Relaxed structures: P-6c2 BaTiSi3O9(0001) on Cmcm BaPdS2(010)

2 cells of BaTiSi3O9(0001) on 2 of BaPdS2(010), with [1-210] along [100]; the film is strained by +2.2% and −2.4% in the plane and +0.2% along its normal. The learned potential PET-MAD placed the film on the substrate, for up to three pairs of terminations. DFT then relaxed up to 6 Å on each side of the interface, with the rest of the substrate held and the rest of the film rigid, and the same atoms of each slab alone.

The interface (28 Ba, 72 O, 20 Pd, 40 S, 24 Si and 8 Ti atoms), relaxed in r2SCAN+rVV10:
192
Lattice="0 6.7771 0 -11.2096 0 0 0 0 60.48" pbc="T T F"
Ba -9.815 3.394 7.696
Ba -4.21 3.394 7.696
S -7.008 1.616 8.029
S -1.403 1.616 8.029
S -7.008 5.174 8.032
S -1.403 5.174 8.032
Pd -8.404 0.006 9.083
Pd -5.609 0.007 9.079
Pd -2.799 0.006 9.083
Pd -0.004 0.007 9.079
S -9.808 1.62 10.15
S -4.203 1.62 10.15
S -9.81 5.168 10.15
S -4.205 5.168 10.15
Ba -7.004 3.389 10.727
Ba -1.399 3.389 10.727
Ba -9.808 0 12.854
Ba -4.204 0 12.854
S -7.006 1.78 13.43
S -1.401 1.78 13.43
S -7.006 4.997 13.43
S -1.401 4.997 13.43
Pd -8.407 3.389 14.458
Pd -5.605 3.389 14.458
Pd -2.802 3.389 14.458
Pd 0 3.389 14.458
S -9.808 1.78 15.486
S -4.204 1.78 15.486
S -9.808 4.997 15.486
S -4.204 4.997 15.486
Ba -7.006 0 16.063
Ba -1.401 0 16.063
Ba -9.808 3.389 18.187
Ba -4.204 3.389 18.187
S -7.006 1.609 18.763
S -1.401 1.609 18.763
S -7.006 5.168 18.763
S -1.401 5.168 18.763
Pd -8.407 0 19.792
Pd -5.605 0 19.792
Pd -2.802 0 19.792
Pd 0 0 19.792
S -9.808 1.609 20.82
S -4.204 1.609 20.82
S -9.808 5.168 20.82
S -4.204 5.168 20.82
Ba -7.006 3.389 21.396
Ba -1.401 3.389 21.396
Ba -9.808 0 23.52
Ba -4.204 0 23.52
S -7.006 1.78 24.097
S -1.401 1.78 24.097
S -7.006 4.997 24.097
S -1.401 4.997 24.097
Pd -8.407 3.389 25.125
Pd -5.605 3.389 25.125
Pd -2.802 3.389 25.125
Pd 0 3.389 25.125
S -9.808 1.78 26.153
S -4.204 1.78 26.153
S -9.808 4.997 26.153
S -4.204 4.997 26.153
Ba -7.006 0 26.73
Ba -1.401 0 26.73
Ba -9.952 3.308 28.779
Ba -4.158 3.442 28.918
S -6.878 5.185 29.313
S -6.8 1.618 29.46
S -1.565 1.607 29.521
S -1.445 5.132 29.532
Pd -8.337 0.018 30.243
Pd -0.015 0.039 30.354
Pd -5.579 0.006 30.637
Pd -2.814 6.776 30.661
S -9.794 5.24 31.112
S -9.697 1.494 31.481
S -4.205 1.635 31.465
Ba -7.355 3.64 31.872
S -4.24 5.096 32.04
Ba -0.982 3.249 32.295
O -9.637 3.57 33.465
O -2.377 0.583 33.725
O -7.699 1.738 33.708
Si -9.387 1.293 34.021
O -0.193 5.314 34.01
O -11.171 1.159 34.079
Si -4.372 4.417 34.12
O -9.036 6.403 34.09
O -3.287 3.131 34.152
O -5.884 3.703 34.196
O -5.174 1.195 34.342
Si -9.761 4.93 34.328
Si -0.994 6.71 34.437
Si -3.564 1.494 34.452
Si -6.444 2.185 34.653
O -4.152 5.405 35.372
O -9.444 1.848 35.59
O -9.117 4.543 35.798
O -1.486 6.191 35.885
O -3.236 1.359 36.022
O -6.902 2.196 36.168
Ba -7.095 6.278 36.783
Ti -8.699 2.918 36.872
Ti -3.125 6.372 36.883
Ba -1.298 2.898 36.999
O -3.061 4.689 37.946
O -4.563 0.261 37.998
O -8.653 1.3 38
O -10.155 3.632 38.026
O -7.462 3.883 38.018
O -1.918 0.475 38.08
Si -1.026 0.038 39.32
Si -9.358 0.752 39.321
O -10.955 1.062 39.319
Si -4.601 1.216 39.321
O -6.098 1.884 39.319
O -3.546 2.491 39.32
Si -6.631 3.427 39.32
Si -3.753 4.141 39.321
O -5.351 4.451 39.319
Si -10.206 4.605 39.321
O -0.493 5.272 39.319
O -9.151 5.879 39.32
O -4.533 0.316 40.658
O -1.815 0.395 40.672
O -8.673 1.296 40.667
O -10.138 3.705 40.658
O -7.42 3.783 40.672
O -3.068 4.685 40.667
Ti -8.744 2.915 41.772
Ba -1.302 2.915 41.77
Ba -6.907 6.304 41.77
Ti -3.139 6.304 41.772
O -3.064 1.148 42.875
O -7.428 2.047 42.875
O -10.137 2.122 42.885
O -8.669 4.537 42.875
O -1.823 5.435 42.875
O -4.532 5.51 42.885
O -0.487 0.552 44.221
Si -10.2 1.222 44.222
O -5.347 1.387 44.22
Si -3.748 1.694 44.221
Si -6.633 2.402 44.223
O -3.532 3.342 44.223
O -6.092 3.941 44.221
Si -4.595 4.61 44.222
O -10.952 4.776 44.22
Si -9.352 5.082 44.221
Si -1.028 5.79 44.223
O -9.137 6.73 44.223
O -3.065 1.145 45.567
O -7.424 2.046 45.572
O -10.137 2.121 45.559
O -8.669 4.534 45.567
O -1.819 5.434 45.572
O -4.532 5.509 45.559
Ti -8.745 2.915 46.673
Ba -1.303 2.917 46.676
Ba -6.908 6.306 46.676
Ti -3.14 6.304 46.673
O -4.656 0.368 47.588
O -10.222 3.736 47.69
O -8.628 1.339 47.81
O -3.052 4.793 47.837
O -1.945 0.469 47.896
O -7.483 3.749 47.917
O -3.552 2.506 48.817
O -10.944 1.103 49.033
Si -4.521 1.196 48.964
Si -10.306 4.679 48.979
O -9.168 5.859 48.954
Si -9.376 0.705 49.071
Si -3.726 4.107 49.116
O -0.546 5.383 49.107
Si -1.08 0.164 49.224
O -6.042 1.854 49.22
Si -6.585 3.39 49.2
O -5.338 4.449 49.161
O -4.26 0.233 50.189
O -10.191 3.781 50.324
O -8.725 1.117 50.505
O -3.057 4.395 50.542
O -1.676 0.528 50.667
O -7.27 3.717 50.661
Ti -8.866 2.852 51.211
Ba -6.323 6.266 51.355
Ti -2.909 5.998 51.64
Ba -1.087 3.084 51.908
O -1.675 5.261 52.638
O -4.327 6.162 52.669
O -9.424 2.829 52.773

The strained slab of P-6c2 BaTiSi3O9(0001) alone (8 Ba, 72 O, 24 Si and 8 Ti atoms), relaxed in r2SCAN+rVV10:
112
Lattice="0 6.7771 0 -11.2096 0 0 0 0 33.6" pbc="T T F"
O -9.979 3.242 7.162
O -2.542 0.449 7.268
O -8.049 1.644 7.253
O -11.188 1.002 7.509
O -0.324 5.194 7.595
O -8.982 5.964 7.629
O -5.335 1.158 7.666
O -6.071 3.656 7.712
Si -9.693 1.734 7.754
O -3.488 3.011 7.763
Si -9.935 4.725 7.876
Si -1.067 6.617 7.931
Si -3.713 1.334 8.019
Si -6.691 2.097 8.018
Si -4.611 4.056 8.215
O -4.342 5.295 9.097
O -9.679 1.67 9.38
O -9.412 4.264 9.417
O -1.564 6.278 9.441
O -3.47 1.266 9.594
O -7.037 2.145 9.58
Ba -7.634 6.238 9.934
Ba -1.184 2.842 10.457
Ti -8.725 2.874 10.553
Ti -3.11 6.38 10.603
O -8.64 1.28 11.648
O -7.452 3.819 11.624
O -3.035 4.669 11.582
O -4.495 0.238 11.686
O -1.872 0.491 11.699
O -10.16 3.592 11.717
Si -1.019 0.035 12.972
Si -9.351 0.749 12.973
O -10.948 1.06 12.971
Si -4.594 1.214 12.973
O -6.09 1.881 12.971
O -3.539 2.488 12.972
Si -6.624 3.424 12.972
Si -3.746 4.138 12.973
O -5.343 4.449 12.971
Si -10.199 4.602 12.973
O -0.486 5.269 12.971
O -9.144 5.877 12.972
O -4.526 0.313 14.31
O -1.808 0.392 14.323
O -8.666 1.294 14.319
O -10.131 3.702 14.31
O -7.413 3.781 14.323
O -3.061 4.682 14.319
Ti -8.737 2.913 15.424
Ba -1.295 2.913 15.422
Ba -6.899 6.301 15.422
Ti -3.132 6.301 15.424
O -3.057 1.145 16.527
O -7.42 2.044 16.527
O -10.13 2.119 16.537
O -8.662 4.534 16.527
O -1.816 5.433 16.527
O -4.525 5.508 16.537
O -0.48 0.549 17.873
Si -10.192 1.219 17.874
O -5.34 1.385 17.872
Si -3.74 1.691 17.873
Si -6.626 2.399 17.875
O -3.525 3.339 17.875
O -6.085 3.938 17.873
Si -4.588 4.607 17.874
O -10.945 4.773 17.872
Si -9.345 5.08 17.873
Si -1.021 5.788 17.875
O -9.13 6.728 17.875
O -3.058 1.143 19.218
O -7.417 2.043 19.224
O -10.13 2.118 19.211
O -8.662 4.531 19.218
O -1.812 5.432 19.224
O -4.525 5.507 19.211
Ti -8.738 2.913 20.325
Ba -1.296 2.915 20.328
Ba -6.901 6.303 20.328
Ti -3.133 6.301 20.325
O -4.649 0.365 21.24
O -10.215 3.734 21.342
O -1.938 0.466 21.547
O -8.621 1.337 21.462
O -3.045 4.791 21.489
O -7.476 3.747 21.569
O -3.545 2.503 22.469
Si -4.514 1.193 22.615
Si -10.299 4.677 22.631
O -9.161 5.856 22.605
Si -9.369 0.703 22.723
O -10.937 1.101 22.685
Si -3.719 4.104 22.768
O -5.331 4.447 22.813
O -0.539 5.381 22.759
Si -1.073 0.162 22.876
O -6.035 1.851 22.872
Si -6.577 3.387 22.851
O -4.253 0.23 23.841
O -10.184 3.778 23.976
O -8.718 1.115 24.157
O -3.05 4.392 24.194
O -1.669 0.525 24.319
O -7.263 3.714 24.313
Ti -8.859 2.85 24.863
Ba -6.316 6.264 25.008
Ti -2.902 5.996 25.292
Ba -1.08 3.082 25.559
O -1.668 5.258 26.29
O -4.32 6.159 26.321
O -9.417 2.827 26.425

The interface (28 Ba, 72 O, 20 Pd, 40 S, 24 Si and 8 Ti atoms), relaxed in r2SCAN+rVV10:
192
Lattice="0 6.7771 0 -11.2096 0 0 0 0 60.48" pbc="T T F"
Ba -9.815 3.394 7.196
Ba -4.21 3.394 7.196
S -7.008 1.616 7.529
S -1.403 1.616 7.529
S -7.008 5.174 7.532
S -1.403 5.174 7.532
Pd -8.404 0.006 8.583
Pd -5.609 0.007 8.579
Pd -2.799 0.006 8.583
Pd -0.004 0.007 8.579
S -9.808 1.62 9.65
S -4.203 1.62 9.65
S -9.81 5.168 9.65
S -4.205 5.168 9.65
Ba -7.004 3.389 10.227
Ba -1.399 3.389 10.227
Ba -9.808 0 12.354
Ba -4.204 0 12.354
S -7.006 1.78 12.93
S -1.401 1.78 12.93
S -7.006 4.997 12.93
S -1.401 4.997 12.93
Pd -8.407 3.389 13.959
Pd -5.605 3.389 13.959
Pd -2.802 3.389 13.959
Pd 0 3.389 13.959
S -9.808 1.78 14.987
S -4.204 1.78 14.987
S -9.808 4.997 14.987
S -4.204 4.997 14.987
Ba -7.006 0 15.563
Ba -1.401 0 15.563
Ba -9.808 3.389 17.687
Ba -4.204 3.389 17.687
S -7.006 1.609 18.264
S -1.401 1.609 18.264
S -7.006 5.168 18.264
S -1.401 5.168 18.264
Pd -8.407 0 19.292
Pd -5.605 0 19.292
Pd -2.802 0 19.292
Pd 0 0 19.292
S -9.808 1.609 20.32
S -4.204 1.609 20.32
S -9.808 5.168 20.32
S -4.204 5.168 20.32
Ba -7.006 3.389 20.897
Ba -1.401 3.389 20.897
Ba -9.808 0 23.02
Ba -4.204 0 23.02
S -7.006 1.78 23.597
S -1.401 1.78 23.597
S -7.006 4.997 23.597
S -1.401 4.997 23.597
Pd -8.407 3.389 24.625
Pd -5.605 3.389 24.625
Pd -2.802 3.389 24.625
Pd 0 3.389 24.625
S -9.808 1.78 25.653
S -4.204 1.78 25.653
S -9.808 4.997 25.653
S -4.204 4.997 25.653
Ba -7.006 0 26.23
Ba -1.401 0 26.23
Ba -4.164 3.44 28.347
Ba -9.766 3.346 28.389
S -7.073 1.562 28.941
S -1.3 1.654 28.909
S -6.976 5.169 28.88
S -1.368 5.205 28.939
Pd -5.586 0.011 29.93
Pd -2.767 0.06 29.917
Pd -11.186 0.004 30.04
Pd -8.398 6.71 30.029
S -4.207 1.633 30.944
S -9.893 5.108 31.041
S -4.11 5.293 31.025
S -9.712 1.515 31.186
Ba -6.836 3.522 31.441
Ba -1.444 3.296 31.465
O -1.514 1.464 33.369
O -7.409 5.065 33.353
O -5.326 3.457 33.614
Ba -9.413 6.36 33.875
Ba -4.525 1.161 34.071
Ti -6.388 4.428 34.665
Ti -1.139 1.392 35.022
O -10.733 2.12 35.543
O -5.151 5.641 35.543
O -6.787 2.816 35.643
O -1.08 6.407 35.636
O -2.565 2.224 35.82
O -7.829 5.54 35.862
O -9.579 0.319 36.988
Si -10.109 1.861 37.039
Si -4.572 5.352 37.023
Si -7.294 2.508 37.128
O -4.092 3.795 37.139
Si -1.673 5.91 37.074
O -3.248 6.31 37.133
Si -2.64 3.096 37.195
O -1.512 4.282 37.167
Si -8.085 6.385 37.178
O -8.876 2.877 37.264
O -7.085 0.901 37.383
O -11.092 2.188 38.262
O -6.517 3.201 38.344
O -5.462 5.691 38.309
O -0.943 6.519 38.356
O -2.552 2.137 38.469
O -8.169 5.504 38.522
Ba -4.846 1.327 39.498
Ti -1.079 1.326 39.5
Ba -10.451 4.715 39.498
Ti -6.684 4.715 39.5
O -10.972 0.458 40.603
O -2.472 0.533 40.614
O -1.003 2.948 40.603
O -5.367 3.846 40.603
O -8.076 3.922 40.614
O -6.608 6.336 40.603
Si -7.292 0.105 41.949
O -9.636 2.352 41.949
Si -8.139 3.021 41.95
O -3.287 3.187 41.948
Si -1.687 3.494 41.949
O -4.032 5.74 41.949
Si -2.534 6.41 41.95
O -8.892 6.575 41.948
Si -10.177 0.813 41.951
O -7.076 1.753 41.951
Si -4.572 4.202 41.951
O -1.472 5.141 41.951
O -10.968 0.457 43.3
O -2.472 0.532 43.287
O -1.004 2.945 43.295
O -5.364 3.846 43.3
O -8.076 3.921 43.287
O -6.609 6.334 43.295
Ba -4.847 1.329 44.404
Ti -1.08 1.327 44.401
Ba -10.452 4.717 44.404
Ti -6.685 4.715 44.401
O -2.474 2.113 45.516
O -10.966 2.198 45.501
O -6.611 3.098 45.507
O -8.079 5.501 45.516
O -5.362 5.586 45.501
O -1.007 6.486 45.507
O -9.642 0.295 46.85
O -8.895 2.862 46.85
O -4.037 3.683 46.85
O -3.29 6.251 46.85
O -7.09 0.902 46.851
Si -10.176 1.838 46.85
Si -7.297 2.552 46.852
Si -2.541 3.016 46.851
O -1.485 4.29 46.851
Si -4.571 5.226 46.85
Si -1.692 5.94 46.852
Si -8.146 6.405 46.851
O -8.129 5.408 48.121
O -5.433 5.664 48.14
O -2.474 2.108 48.188
O -10.961 2.216 48.204
O -6.614 3.089 48.241
O -0.981 6.466 48.179
Ti -6.658 4.792 49.184
Ti -1.035 1.317 49.313
Ba -10.626 4.64 49.317
Ba -4.64 1.599 49.64
O -10.682 0.357 50.256
O -7.122 6.312 50.273
O -2.366 0.393 50.388
O -5.227 4.453 50.402
O -1.29 2.641 50.56
O -8.038 3.558 50.693
O -1.47 4.867 51.364
Si -8.275 2.334 51.605
Si -2.01 6.341 51.718
Si -10.393 0.425 51.835
Si -7.361 6.395 51.849
Si -1.933 3.375 51.941
Si -4.641 4.883 51.86
O -3.668 3.537 52.038
O -7.133 1.306 52.083
O -9.727 1.951 52.123
O -3.599 6.111 52.242
O -9.003 6.253 52.201
O -0.638 0.138 52.526
O -6.136 5.509 52.547
O -1.366 2.823 53.261

The strained slab of P-6c2 BaTiSi3O9(0001) alone (8 Ba, 72 O, 24 Si and 8 Ti atoms), relaxed in r2SCAN+rVV10:
112
Lattice="0 6.7771 0 -11.2096 0 0 0 0 33.6" pbc="T T F"
O -1.719 1.252 6.867
O -5.136 3.722 7.029
O -7.787 4.618 6.968
Ba -4.583 1.49 7.678
Ti -6.387 4.44 8.01
Ba -9.816 4.718 8.228
Ti -1.163 1.291 8.432
O -10.78 2.177 8.984
O -5.177 5.757 8.998
O -6.547 2.825 9.099
O -0.998 6.339 9.152
O -2.51 2.199 9.316
O -7.769 5.433 9.464
O -9.546 0.302 10.413
Si -10.087 1.84 10.438
Si -4.573 5.388 10.433
Si -7.222 2.539 10.523
O -8.832 2.888 10.475
O -4.052 3.827 10.552
Si -1.658 5.913 10.577
O -3.224 6.319 10.613
Si -2.607 3.11 10.658
O -1.464 4.285 10.674
Si -8.034 6.409 10.677
O -7.055 0.937 10.821
O -10.982 2.188 11.727
O -6.556 3.231 11.805
O -5.439 5.691 11.761
O -0.922 6.541 11.849
O -2.512 2.173 11.953
O -8.155 5.592 12.06
Ba -4.804 1.357 12.97
Ti -1.037 1.356 12.971
Ba -10.408 4.745 12.97
Ti -6.641 4.745 12.971
O -10.93 0.488 14.074
O -2.429 0.563 14.084
O -0.961 2.978 14.074
O -5.325 3.876 14.074
O -8.034 3.952 14.084
O -6.566 6.366 14.074
Si -7.249 0.135 15.42
Si -10.135 0.843 15.422
O -7.034 1.783 15.422
O -9.594 2.382 15.42
Si -8.097 3.051 15.421
O -3.244 3.217 15.419
Si -1.645 3.524 15.42
Si -4.53 4.232 15.422
O -1.429 5.171 15.422
O -3.989 5.77 15.42
Si -2.492 6.44 15.421
O -8.849 6.605 15.419
O -10.926 0.487 16.771
O -2.429 0.562 16.758
O -0.962 2.975 16.766
O -5.321 3.876 16.771
O -8.034 3.951 16.758
O -6.567 6.364 16.766
Ba -4.805 1.359 17.875
Ti -1.038 1.357 17.872
Ba -10.41 4.747 17.875
Ti -6.642 4.745 17.872
O -2.431 2.143 18.988
O -10.924 2.228 18.973
O -6.569 3.128 18.978
O -8.036 5.531 18.988
O -5.319 5.616 18.973
O -0.964 6.516 18.978
O -9.599 0.325 20.321
O -7.048 0.932 20.322
Si -10.133 1.868 20.321
Si -7.255 2.582 20.323
O -8.852 2.892 20.321
Si -2.498 3.046 20.322
O -3.995 3.713 20.321
O -1.443 4.32 20.322
Si -4.528 5.256 20.321
Si -1.65 5.97 20.323
O -3.248 6.281 20.321
Si -8.103 6.435 20.322
O -8.087 5.438 21.593
O -5.39 5.694 21.611
O -2.431 2.138 21.66
O -10.919 2.247 21.675
O -6.571 3.119 21.712
O -0.939 6.496 21.65
Ti -6.615 4.822 22.655
Ti -0.993 1.347 22.784
Ba -10.583 4.67 22.788
Ba -4.598 1.629 23.111
O -10.639 0.387 23.727
O -7.079 6.342 23.744
O -2.324 0.423 23.858
O -5.184 4.483 23.873
O -1.247 2.671 24.031
O -7.995 3.588 24.164
O -1.427 4.897 24.835
Si -8.232 2.364 25.076
Si -1.968 6.371 25.189
Si -10.35 0.455 25.306
Si -4.599 4.912 25.331
Si -7.318 6.425 25.32
Si -1.891 3.405 25.412
O -3.626 3.567 25.509
O -7.09 1.336 25.554
O -9.685 1.981 25.594
O -3.556 6.141 25.713
O -8.96 6.283 25.672
O -0.596 0.168 25.997
O -6.094 5.539 26.018
O -1.324 2.853 26.732
